Relaxed crystal structures

RuSi (Pm-3m), relaxed in LDA:
{"group": "Pm-3m", "cell": {"a": 2.893}, "sites": [["Ru", "1a", 0, 0, 0], ["Si", "1b", 0.5, 0.5, 0.5]]}

Ru8Si7As (Pm-3m), relaxed in r2SCAN:
{"group": "Pm-3m", "cell": {"a": 5.866}, "sites": [["As", "1a", 0, 0, 0], ["Si", "1b", 0.5, 0.5, 0.5], ["Si", "3c", 0, 0.5, 0.5], ["Si", "3d", 0.5, 0, 0], ["Ru", "8g", 0.2527, 0.2527, 0.2527]]}

WRu27Si26 (Pm-3m), relaxed in r2SCAN:
{"group": "Pm-3m", "cell": {"a": 8.773}, "sites": [["W", "1a", 0, 0, 0], ["Si", "6e", 0.3354, 0, 0], ["Si", "12i", 0, 0.3349, 0.3349], ["Si", "8g", 0.3346, 0.3346, 0.3346], ["Ru", "8g", 0.169, 0.169, 0.169], ["Ru", "12j", 0.5, 0.167, 0.167], ["Ru", "6f", 0.1668, 0.5, 0.5], ["Ru", "1b", 0.5, 0.5, 0.5]]}

MoRu40Si39 (I4/m), relaxed in r2SCAN:
{"group": "I4/m", "cell": {"a": 13.056, "c": 11.677}, "sites": [["Mo", "2a", 0, 0, 0], ["Si", "2b", 0, 0, 0.5], ["Si", "4c", 0, 0.5, 0], ["Si", "4d", 0, 0.5, 0.25], ["Si", "4e", 0, 0, 0.248], ["Si", "8h", 0.1981, 0.9011, 0], ["Si", "8h", 0.301, 0.1004, 0], ["Si", "8h", 0.3997, 0.7997, 0], ["Si", "8h", 0.4, 0.3005, 0], ["Si", "16i", 0.2006, 0.8995, 0.2513], ["Si", "16i", 0.3017, 0.1005, 0.2516], ["Ru", "16i", 0.1544, 0.0513, 0.1286], ["Ru", "16i", 0.3504, 0.9499, 0.1249], ["Ru", "16i", 0.2502, 0.2502, 0.1248], ["Ru", "16i", 0.45, 0.1499, 0.1248], ["Ru", "16i", 0.5498, 0.35, 0.1246]]}

WRu40Si39 (I4/m), relaxed in r2SCAN:
{"group": "I4/m", "cell": {"a": 13.065, "c": 11.681}, "sites": [["W", "2a", 0, 0, 0], ["Si", "2b", 0, 0, 0.5], ["Si", "4c", 0, 0.5, 0], ["Si", "4d", 0, 0.5, 0.25], ["Si", "4e", 0, 0, 0.2516], ["Si", "8h", 0.201, 0.8998, 0], ["Si", "8h", 0.3015, 0.1006, 0], ["Si", "8h", 0.3998, 0.8, 0], ["Si", "8h", 0.4002, 0.3002, 0], ["Si", "16i", 0.2009, 0.8997, 0.2515], ["Si", "16i", 0.3018, 0.1007, 0.2516], ["Ru", "16i", 0.1522, 0.0508, 0.1269], ["Ru", "16i", 0.3499, 0.9504, 0.125], ["Ru", "16i", 0.25, 0.2497, 0.1249], ["Ru", "16i", 0.4504, 0.1499, 0.1248], ["Ru", "16i", 0.5502, 0.3499, 0.125]]}

TaRu27Si26 (Pm-3m), relaxed in r2SCAN:
{"group": "Pm-3m", "cell": {"a": 8.774}, "sites": [["Ta", "1a", 0, 0, 0], ["Si", "6e", 0.3345, 0, 0], ["Si", "12i", 0, 0.3344, 0.3344], ["Si", "8g", 0.3347, 0.3347, 0.3347], ["Ru", "8g", 0.1704, 0.1704, 0.1704], ["Ru", "12j", 0.5, 0.1667, 0.1667], ["Ru", "6f", 0.1668, 0.5, 0.5], ["Ru", "1b", 0.5, 0.5, 0.5]]}

TaRu16Si15 (Fm-3m), relaxed in r2SCAN:
{"group": "Fm-3m", "cell": {"a": 11.731}, "sites": [["Ta", "4a", 0, 0, 0], ["Si", "4b", 0.5, 0.5, 0.5], ["Si", "8c", 0.25, 0.25, 0.25], ["Si", "24d", 0, 0.25, 0.25], ["Si", "24e", 0.2513, 0, 0], ["Ru", "32f", 0.1274, 0.1274, 0.1274], ["Ru", "32f", 0.3752, 0.3752, 0.3752]]}

TaRu16Si15 (P4/mmm), relaxed in r2SCAN:
{"group": "P4/mmm", "cell": {"a": 11.734, "c": 2.927}, "sites": [["Ta", "1a", 0, 0, 0], ["Si", "4l", 0.2521, 0, 0], ["Si", "2f", 0, 0.5, 0], ["Si", "4j", 0.2542, 0.2542, 0], ["Si", "4n", 0.2497, 0.5, 0], ["Si", "1c", 0.5, 0.5, 0], ["Ru", "4k", 0.1323, 0.1323, 0.5], ["Ru", "4k", 0.3759, 0.3759, 0.5], ["Ru", "8q", 0.3762, 0.1252, 0.5]]}

TaRu16Si15 (Pmmm), relaxed in r2SCAN:
{"group": "Pmmm", "cell": {"a": 4.147, "b": 8.291, "c": 11.742}, "sites": [["Ta", "1a", 0, 0, 0], ["Si", "1c", 0, 0, 0.5], ["Si", "1e", 0, 0.5, 0], ["Si", "1g", 0, 0.5, 0.5], ["Si", "2q", 0, 0, 0.2544], ["Si", "2r", 0, 0.5, 0.2534], ["Si", "2o", 0.5, 0.2523, 0], ["Si", "2p", 0.5, 0.2492, 0.5], ["Si", "4v", 0.5, 0.2524, 0.2526], ["Ru", "2s", 0.5, 0, 0.1319], ["Ru", "2s", 0.5, 0, 0.3762], ["Ru", "2t", 0.5, 0.5, 0.1255], ["Ru", "2t", 0.5, 0.5, 0.3761], ["Ru", "4u", 0, 0.2553, 0.1282], ["Ru", "4u", 0, 0.2503, 0.3759]]}
